Relaxed crystal structures

KBaI3 (R-3), relaxed in r2SCAN+rVV10:
{"group": "R-3", "cell": {"a": 8.828, "c": 22.61}, "sites": [["Ba", "6c", 0, 0, 0.3489], ["K", "6c", 0, 0, 0.1424], ["I", "18f", 0.29, -0.0131, 0.2486]]}

NaBaI3 (R-3), relaxed in r2SCAN+rVV10:
{"group": "R-3", "cell": {"a": 8.413, "c": 22.041}, "sites": [["Ba", "6c", 0, 0, 0.3535], ["Na", "6c", 0, 0, 0.154], ["I", "18f", 0.3139, 0.0215, 0.2471]]}

CsBaF3 (Pnma), relaxed in r2SCAN+rVV10:
{"group": "Pnma", "cell": {"a": 7.063, "b": 9.81, "c": 6.958}, "sites": [["Cs", "4c", 0.042, 0.25, 0.986], ["Ba", "4b", 0, 0, 0.5], ["F", "4c", 0.4605, 0.25, 0.0997], ["F", "8d", 0.2883, 0.0542, 0.7104]]}

NaBaH3 (Pm-3m), relaxed in r2SCAN+rVV10:
{"group": "Pm-3m", "cell": {"a": 4.226}, "sites": [["Na", "1a", 0, 0, 0], ["Ba", "1b", 0.5, 0.5, 0.5], ["H", "3d", 0.5, 0, 0]]}

RbBaH3 (R-3), relaxed in r2SCAN+rVV10:
{"group": "R-3", "cell": {"a": 7.112, "c": 17.444}, "sites": [["Ba", "6c", 0, 0, 0.3616], ["Rb", "6c", 0, 0, 0.1318], ["H", "18f", 0.2623, -0.0244, 0.2577]]}
